Relaxed point defects in YMgScO4 (Pnma)

Each is one defect in a periodic cell, named by the atoms that it adds and removes. Nearby atoms may have rearranged, and its site needn't be the most stable one. Unless it was free, the lattice is the bulk crystal's, which may come from another functional.

One interstitial Ar atom (ArMg16O64Sc16Y16), loosely relaxed in r2SCAN:
113
Lattice="-9.3565 -6.243 0 9.3565 -6.243 0 0 -6.243 10.8522" pbc="T T T"
O 1.166 -10.162 0.281
O -8.264 -7.023 0.282
O 1.191 -7.024 0.303
O 1.166 -3.884 0.28
Ar -3.214 -7.026 0.553
O 3.75 -10.025 0.805
O -5.762 -7.024 0.757
O 3.799 -7.023 0.843
O 3.749 -4.022 0.804
Sc -0.759 -10.14 1.19
Mg -4.155 -9.049 1.182
Mg 5.267 -8.45 1.169
Sc 8.567 -7.022 1.18
Mg 5.266 -5.594 1.168
Mg -4.152 -4.998 1.183
Sc -0.758 -3.906 1.19
Sc -0.686 -7.022 1.297
Y 2.286 -11.712 1.658
Y -7.072 -8.578 1.658
Y 2.307 -8.585 1.699
Y 2.306 -5.461 1.698
O -2.674 -10.16 2.005
O 6.642 -7.022 1.982
O -2.673 -3.887 2.007
O -0.187 -11.71 2.337
O -0.046 -8.628 2.342
O -0.045 -5.417 2.342
O -0.187 -2.336 2.336
O -2.24 -7.022 2.596
O -4.887 -8.599 2.987
O -4.887 -5.447 2.986
O 4.513 -8.585 3.066
O 4.512 -5.461 3.065
O 2.008 -10.155 3.447
O -7.364 -7.023 3.403
O 2.007 -3.891 3.448
O 2.016 -7.023 3.457
Y -2.329 -11.703 3.736
Y 7.028 -8.582 3.736
Y -2.225 -8.607 3.905
Y -2.223 -5.443 3.906
Sc -5.412 -7.023 4.142
Mg 0.639 -11.704 4.233
Sc 3.921 -10.152 4.201
Sc -5.435 -10.137 4.201
Mg -8.718 -8.586 4.232
Sc 3.935 -7.023 4.216
Mg 0.695 -8.582 4.277
Mg 0.696 -5.465 4.277
O -0.852 -13.266 4.558
O -0.801 -10.19 4.609
O -0.802 -3.857 4.608
O -0.73 -7.023 4.706
O -3.495 -10.165 5.117
O 5.863 -10.125 5.115
O -3.489 -7.023 5.135
O 5.872 -7.023 5.112
O -5.851 -11.721 5.724
O 3.508 -11.719 5.677
O -5.847 -8.57 5.676
O 3.506 -8.569 5.722
O 0.885 -14.8 6.262
O 0.887 -11.732 6.263
O 0.887 -8.61 6.293
O 0.889 -5.435 6.294
Mg -0.548 -13.266 6.545
Sc -3.923 -11.691 6.62
Sc 5.428 -11.716 6.614
Mg -0.6 -10.164 6.623
Mg 8.757 -10.126 6.623
Sc -3.928 -8.574 6.615
Sc 5.433 -8.598 6.62
Mg -0.609 -7.023 6.656
Y 2.382 -13.268 7.067
Y -7.006 -10.137 7.095
Y 2.35 -10.147 7.096
Y 2.318 -7.025 7.086
O -1.983 -14.851 7.391
O -1.983 -11.681 7.394
O 7.354 -11.707 7.401
O -2.002 -8.582 7.399
O 4.785 -10.173 7.705
O -4.571 -10.117 7.706
O -4.401 -13.266 7.819
O 4.822 -13.266 7.755
O 0.197 -16.379 8.485
O 0.116 -13.266 8.498
O 0.198 -10.155 8.485
O 0.161 -7.023 8.494
O 2.675 -14.809 8.839
O -6.693 -11.72 8.812
O 2.675 -11.724 8.837
O 2.664 -8.57 8.814
Y -2.247 -13.269 8.981
Y 6.994 -10.165 9.171
Y -2.363 -10.117 9.17
Y -2.352 -7.027 9.153
Sc 0.756 -14.831 9.639
Mg -5.371 -13.264 9.631
Sc -8.602 -11.705 9.626
Sc 0.756 -11.702 9.64
Mg 4.023 -10.229 9.614
Mg -5.333 -10.059 9.616
Sc 0.754 -8.585 9.625
Mg 4.032 -13.265 9.654
O -3.905 -15.085 9.943
O -3.904 -11.448 9.942
O 5.518 -11.762 9.995
O -3.84 -8.528 9.997
O -1.173 -14.848 10.531
O -1.174 -11.685 10.529
O 8.151 -11.701 10.527
O -1.204 -8.589 10.529

One interstitial Ar atom (ArMg16O64Sc16Y16, charge +2), loosely relaxed in r2SCAN:
113
Lattice="-9.3565 -6.243 0 9.3565 -6.243 0 0 -6.243 10.8522" pbc="T T T"
Ar -5.452 -7.269 0.31
O 1.142 -10.08 0.433
O -8.103 -7.058 0.397
O 1.205 -7.05 0.362
O 1.204 -3.944 0.37
O 3.845 -7.054 0.795
O 3.83 -3.967 0.814
O 3.878 -10.118 0.931
Sc -0.763 -10.164 1.235
Mg -3.916 -8.971 1.219
Mg 5.381 -8.45 1.215
Sc 8.616 -7.07 1.219
Sc -0.763 -7.044 1.247
Mg 5.329 -5.551 1.177
Sc -0.74 -3.956 1.238
Mg -3.8 -5.331 1.282
Y 2.397 -5.506 1.664
Y 2.167 -11.659 1.82
Y 2.276 -8.546 1.763
Y -7.195 -8.732 1.871
O 6.692 -7.062 2.021
O -2.67 -10.233 2.068
O -2.689 -7.03 2.063
O -2.657 -3.907 2.075
O -0.154 -11.743 2.389
O -0.22 -8.61 2.424
O -0.208 -5.5 2.427
O -0.144 -2.388 2.397
O -5.048 -5.56 2.905
O -4.997 -8.617 2.95
O 4.424 -8.647 3.007
O 4.487 -5.518 3.051
O 1.996 -7.049 3.448
O 1.958 -10.157 3.484
O -7.397 -7.075 3.468
O 1.982 -3.99 3.485
Y -2.308 -11.762 3.743
Y -2.28 -8.614 3.794
Y 7.039 -8.637 3.791
Y -2.222 -5.517 3.837
Sc -5.426 -10.202 4.219
Sc 3.92 -10.209 4.206
Sc -5.448 -7.081 4.205
Sc 3.917 -7.073 4.228
Mg 0.683 -5.529 4.25
Mg 0.583 -11.764 4.325
Mg 0.613 -8.661 4.292
Mg -8.794 -8.61 4.329
O -0.861 -13.31 4.618
O -0.864 -10.216 4.619
O -0.841 -7.089 4.632
O -0.851 -3.917 4.626
O -3.499 -10.18 5.114
O 5.847 -10.216 5.09
O -3.512 -7.101 5.11
O 5.864 -7.081 5.104
O -5.835 -11.761 5.709
O 3.509 -11.776 5.694
O -5.85 -8.659 5.724
O 3.517 -8.653 5.708
O 0.83 -5.527 6.247
O 0.835 -14.863 6.303
O 0.85 -11.772 6.312
O 0.831 -8.67 6.288
Sc -3.826 -11.764 6.541
Sc 5.441 -11.774 6.633
Mg -0.617 -10.198 6.64
Mg 8.707 -10.199 6.637
Sc -3.919 -8.651 6.649
Mg -0.626 -7.068 6.639
Mg -0.635 -13.311 6.656
Sc 5.443 -8.642 6.665
Y -7.094 -10.22 7.027
Y 2.331 -13.325 7.089
Y 2.345 -10.224 7.095
Y 2.297 -7.146 7.063
O -1.991 -14.9 7.414
O -1.977 -11.75 7.422
O 7.369 -11.782 7.384
O -2.012 -8.649 7.426
O -4.412 -13.262 7.794
O 4.847 -13.346 7.792
O 4.86 -10.213 7.76
O -4.509 -10.306 7.904
O 0.155 -16.442 8.55
O 0.118 -13.312 8.561
O -6.865 -11.811 8.554
O 0.124 -10.198 8.56
O 0.138 -7.075 8.562
O 2.618 -14.789 8.789
O 2.681 -11.745 8.832
O 2.622 -8.738 8.751
Mg -5.076 -12.032 9.115
Y -2.3 -13.387 9.22
Y -2.213 -10.209 9.198
Y 7.084 -10.244 9.17
Y -2.266 -7.077 9.177
Mg 4.076 -12.968 9.646
Mg 4.087 -9.992 9.629
Mg -5.274 -9.484 9.561
Sc 0.751 -14.863 9.68
Sc 0.782 -11.757 9.67
Sc -8.552 -11.75 9.675
Sc 0.811 -8.641 9.659
O 5.615 -11.755 10.019
O -3.647 -15.047 10.071
O -3.701 -8.556 10.075
O -3.523 -11.76 10.164
O -1.142 -14.864 10.609
O 8.227 -11.762 10.593
O -1.084 -11.74 10.623
O -6.017 -10.962 10.635
O -1.13 -8.627 10.601

One interstitial Ar atom (ArMg16O64Sc16Y16, charge +4), loosely relaxed in r2SCAN:
113
Lattice="-9.3565 -6.243 0 9.3565 -6.243 0 0 -6.243 10.8522" pbc="T T T"
O -5.86 -4.931 0.074
O 1.108 -7.1 0.332
O 1.091 -10.08 0.351
O -8.081 -7.056 0.398
O 1.214 -3.954 0.352
O 3.796 -7.037 0.802
O 3.909 -3.942 0.757
O 3.813 -9.962 0.888
Mg 5.355 -8.426 1.227
Sc 8.594 -7.087 1.209
Mg 5.331 -5.522 1.163
Mg -3.873 -5.348 1.228
Sc -0.765 -3.945 1.229
Sc -0.796 -10.236 1.276
Sc -0.819 -6.993 1.289
Mg -3.925 -8.914 1.408
Y 2.413 -5.487 1.662
Y -7.189 -8.705 1.845
Y 2.195 -8.532 1.758
Y 2.144 -11.661 1.855
O 6.677 -7.048 2.011
O -2.688 -3.921 2.047
O -2.676 -10.23 2.115
O -2.746 -7.068 2.083
O -0.175 -11.756 2.39
O -0.229 -8.617 2.371
O -0.248 -5.492 2.422
O -0.148 -2.389 2.373
O -5.092 -5.538 2.874
O -5.081 -8.595 2.957
O 4.436 -8.612 3.032
O 4.456 -5.496 3.045
O 1.965 -7.031 3.435
O 1.928 -10.133 3.489
O -7.429 -7.062 3.473
O 1.959 -3.984 3.461
Y -2.342 -11.769 3.764
Y 7.008 -8.635 3.778
Y -2.269 -5.508 3.829
Y -2.267 -8.616 3.859
Sc -5.466 -10.192 4.224
Sc 3.903 -10.176 4.188
Sc -5.476 -7.051 4.204
Sc 3.887 -7.058 4.227
Mg 0.655 -5.521 4.244
Mg 0.552 -11.775 4.326
Mg -8.802 -8.619 4.307
Mg 0.604 -8.649 4.28
O -0.882 -13.323 4.589
O -0.875 -10.218 4.609
O -0.854 -7.082 4.613
O -0.875 -3.915 4.599
O -3.532 -10.167 5.127
O 5.818 -10.208 5.099
O -3.541 -7.081 5.115
O 5.835 -7.063 5.114
O -5.847 -11.757 5.727
O 3.496 -11.744 5.706
O -5.863 -8.645 5.725
O 3.5 -8.644 5.726
O 0.816 -5.515 6.248
O 0.836 -14.871 6.298
O 0.826 -11.802 6.302
O 0.788 -8.66 6.274
Sc -3.858 -11.744 6.532
Mg -0.597 -13.34 6.583
Sc 5.415 -11.758 6.625
Mg -0.673 -10.195 6.627
Mg 8.738 -10.194 6.583
Sc 5.438 -8.626 6.645
Mg -0.65 -7.064 6.624
Sc -3.952 -8.642 6.667
Y -7.082 -10.228 7.019
Y 2.247 -10.214 7.017
Y 2.345 -13.323 7.074
Y 2.253 -7.141 7.069
O -1.981 -14.877 7.393
O 7.363 -11.8 7.36
O -1.978 -11.699 7.375
O -2.036 -8.634 7.425
O -4.335 -13.27 7.844
O 4.809 -13.322 7.77
O -4.556 -10.304 7.929
O 4.999 -10.157 7.876
O 0.097 -13.322 8.55
O 0.104 -10.208 8.543
O 0.098 -16.431 8.552
O -6.865 -11.793 8.581
O 0.14 -7.08 8.55
O 2.594 -8.821 8.693
O 2.624 -14.822 8.823
O 2.687 -11.781 8.834
Y -2.197 -13.213 9.032
Y 7.093 -10.306 9.017
Mg -5.063 -12.007 9.09
Y -2.242 -10.142 9.203
Y -2.286 -7.081 9.178
Sc 0.802 -14.869 9.628
Mg 3.9 -10.314 9.575
Sc 0.806 -8.656 9.639
Mg 4.097 -13.093 9.655
Sc -8.571 -11.756 9.677
Sc 0.775 -11.753 9.674
Mg -5.319 -9.572 9.681
O 5.58 -11.738 9.992
O -3.492 -11.718 10.109
O -3.764 -8.512 10.058
O -2.96 -14.888 10.441
O -1.464 -14.893 10.614
O 8.199 -11.764 10.579
O -1.083 -11.74 10.606
O -1.145 -8.622 10.587
Ar -5.389 -13.8 10.743

One interstitial Ar atom (ArMg16O64Sc16Y16, charge +1, atomic moments summing to 0.9 μB), loosely relaxed in r2SCAN:
113
Lattice="-9.3565 -6.243 0 9.3565 -6.243 0 0 -6.243 10.8522" pbc="T T T"
O 1.172 -10.172 0.257
O -8.28 -7.023 0.266
O 1.243 -7.023 0.256
O 1.171 -3.873 0.257
O 3.752 -10.03 0.793
O -5.768 -7.023 0.764
O 3.827 -7.023 0.832
O 3.752 -4.016 0.793
Ar -3.185 -7.023 0.87
Sc -0.742 -10.136 1.191
Mg -4.148 -9.097 1.183
Mg 5.275 -8.435 1.157
Sc -0.557 -7.023 1.219
Sc 8.563 -7.023 1.169
Mg 5.275 -5.611 1.156
Mg -4.147 -4.95 1.182
Sc -0.743 -3.91 1.191
Y 2.275 -11.717 1.637
Y -7.082 -8.572 1.638
Y 2.339 -8.579 1.679
Y 2.339 -5.467 1.679
O -2.655 -10.138 2.032
O 6.637 -7.023 1.985
O -2.655 -3.908 2.032
O -0.191 -11.716 2.334
O 0.044 -8.636 2.281
O 0.044 -5.409 2.281
O -0.191 -2.33 2.334
O -1.978 -7.023 2.714
O -4.798 -8.589 3.019
O -4.798 -5.458 3.018
O 4.514 -8.591 3.058
O 4.514 -5.456 3.058
O 2.016 -10.172 3.433
O -7.355 -7.023 3.396
O 2.024 -7.023 3.441
O 2.016 -3.874 3.434
Y -2.331 -11.72 3.739
Y 7.025 -8.569 3.739
Y -2.318 -8.677 3.952
Y -2.318 -5.369 3.952
Mg 0.634 -11.715 4.227
Sc -5.446 -10.14 4.206
Sc 3.911 -10.15 4.206
Mg -8.723 -8.574 4.228
Mg 0.697 -8.608 4.222
Sc -5.419 -7.023 4.162
Sc 3.924 -7.023 4.211
Mg 0.697 -5.438 4.223
O -0.86 -13.266 4.561
O -0.828 -10.178 4.591
O -0.757 -7.023 4.605
O -0.828 -3.868 4.592
O -3.521 -10.186 5.141
O 5.836 -10.103 5.141
O 5.862 -7.023 5.107
O -3.499 -7.023 5.161
O -5.862 -11.715 5.716
O 3.501 -11.716 5.685
O -5.855 -8.573 5.685
O 3.495 -8.574 5.716
O 0.843 -8.586 6.246
O 0.843 -5.46 6.247
O 0.858 -14.814 6.254
O 0.859 -11.717 6.254
Mg -0.604 -13.266 6.577
Sc -3.924 -11.706 6.632
Mg -0.618 -10.168 6.611
Mg 8.739 -10.121 6.611
Sc 5.432 -8.582 6.632
Mg -0.635 -7.023 6.642
Sc 5.397 -11.712 6.655
Sc -3.96 -8.577 6.655
Y 2.332 -13.267 7.057
Y -7.03 -10.148 7.072
Y 2.327 -10.139 7.071
Y 2.306 -7.024 7.069
O -1.999 -14.829 7.423
O -1.999 -11.703 7.426
O 7.341 -11.704 7.385
O -2.016 -8.584 7.383
O -4.556 -10.14 7.737
O 4.8 -10.15 7.736
O -4.452 -13.266 7.811
O 4.816 -13.266 7.778
O 0.169 -16.386 8.473
O 0.143 -13.266 8.49
O 0.169 -10.147 8.472
O 0.144 -7.023 8.48
O 2.676 -14.826 8.81
O -6.703 -11.718 8.799
O 2.675 -11.706 8.809
O 2.653 -8.572 8.799
Y -2.316 -13.269 9.097
Y 7 -10.154 9.17
Y -2.356 -10.129 9.17
Y -2.363 -7.026 9.154
Sc 0.768 -14.84 9.608
Mg -5.374 -13.267 9.645
Sc -8.612 -11.708 9.615
Sc 0.768 -11.692 9.608
Mg 4.024 -10.195 9.613
Mg -5.332 -10.096 9.614
Sc 0.744 -8.582 9.614
Mg 4.017 -13.267 9.65
O -3.876 -14.984 9.983
O 5.521 -11.736 9.991
O -3.874 -11.549 9.982
O -3.837 -8.553 9.992
O -1.159 -14.816 10.544
O -1.16 -11.716 10.542
O 8.15 -11.695 10.525
O -1.206 -8.594 10.526

One interstitial Ar atom (ArMg16O64Sc16Y16, charge +3, atomic moments summing to 0.9 μB), loosely relaxed in r2SCAN:
113
Lattice="-9.3565 -6.243 0 9.3565 -6.243 0 0 -6.243 10.8522" pbc="T T T"
Ar -5.465 -7.346 0.196
O 1.102 -10.074 0.406
O -8.114 -7.059 0.403
O 1.159 -7.073 0.355
O 1.202 -3.954 0.372
O 3.819 -7.046 0.805
O 3.859 -3.946 0.801
O 3.855 -10.091 0.933
Sc -0.798 -10.189 1.242
Mg 5.357 -8.431 1.225
Sc 8.599 -7.077 1.215
Mg 5.328 -5.526 1.183
Sc -0.753 -3.956 1.237
Mg -3.927 -8.928 1.34
Sc -0.802 -7.042 1.261
Mg -3.829 -5.331 1.278
Y 2.398 -5.503 1.671
Y 2.155 -11.661 1.824
Y 2.239 -8.544 1.761
Y -7.197 -8.728 1.872
O 6.68 -7.057 2.024
O -2.684 -10.236 2.099
O -2.727 -7.063 2.076
O -2.667 -3.921 2.077
O -0.171 -11.744 2.384
O -0.233 -8.619 2.407
O -0.236 -5.512 2.421
O -0.155 -2.39 2.39
O -5.072 -5.561 2.899
O -5.046 -8.611 2.974
O 4.421 -8.643 3.02
O 4.464 -5.513 3.057
O 1.978 -7.051 3.446
O 1.941 -10.153 3.483
O -7.419 -7.067 3.469
O 1.964 -3.994 3.48
Y -2.324 -11.766 3.761
Y -2.273 -8.624 3.835
Y 7.023 -8.643 3.79
Y -2.245 -5.519 3.842
Sc -5.453 -10.205 4.232
Sc 3.905 -10.201 4.209
Sc -5.473 -7.073 4.216
Sc 3.899 -7.073 4.232
Mg 0.663 -5.534 4.247
Mg 0.567 -11.77 4.324
Mg 0.607 -8.663 4.293
Mg -8.804 -8.614 4.324
O -0.872 -13.316 4.605
O -0.87 -10.221 4.623
O -0.85 -7.093 4.631
O -0.865 -3.925 4.609
O -3.52 -10.179 5.129
O 5.829 -10.217 5.103
O -3.532 -7.094 5.122
O 5.846 -7.077 5.116
O -5.836 -11.768 5.729
O 3.504 -11.762 5.714
O -5.858 -8.657 5.738
O 3.515 -8.655 5.73
O 0.823 -5.53 6.245
O 0.836 -14.868 6.3
O 0.838 -11.784 6.31
O 0.812 -8.672 6.291
Sc -3.836 -11.759 6.548
Mg -0.619 -13.327 6.622
Sc 5.429 -11.768 6.641
Mg -0.641 -10.206 6.642
Mg 8.725 -10.201 6.601
Mg -0.638 -7.071 6.639
Sc -3.931 -8.649 6.662
Sc 5.449 -8.633 6.664
Y -7.102 -10.229 7.029
Y 2.328 -13.327 7.091
Y 2.3 -10.22 7.073
Y 2.276 -7.146 7.069
O -1.976 -14.893 7.4
O 7.371 -11.79 7.373
O -1.972 -11.733 7.414
O -2.023 -8.643 7.443
O -4.355 -13.269 7.845
O 4.838 -13.34 7.795
O 4.954 -10.184 7.837
O -4.522 -10.306 7.924
O 0.137 -16.447 8.543
O 0.117 -13.308 8.554
O -6.864 -11.816 8.565
O 0.132 -10.202 8.556
O 0.144 -7.083 8.56
O 2.631 -8.775 8.75
O 2.603 -14.8 8.809
O 2.703 -11.746 8.847
Y -2.237 -13.306 9.144
Mg -5.069 -12.009 9.116
Y 7.103 -10.273 9.097
Y -2.228 -10.185 9.21
Y -2.28 -7.064 9.183
Mg 3.997 -10.192 9.623
Mg -5.293 -9.504 9.597
Sc 0.746 -14.868 9.667
Mg 4.088 -13.024 9.661
Sc -8.555 -11.755 9.679
Sc 0.789 -11.757 9.677
Sc 0.817 -8.647 9.661
O 5.585 -11.729 10.016
O -3.734 -8.524 10.078
O -3.445 -14.974 10.215
O -3.517 -11.738 10.166
O -1.259 -14.886 10.58
O 8.214 -11.767 10.579
O -1.08 -11.743 10.61
O -1.141 -8.63 10.591
O -6.012 -10.989 10.69
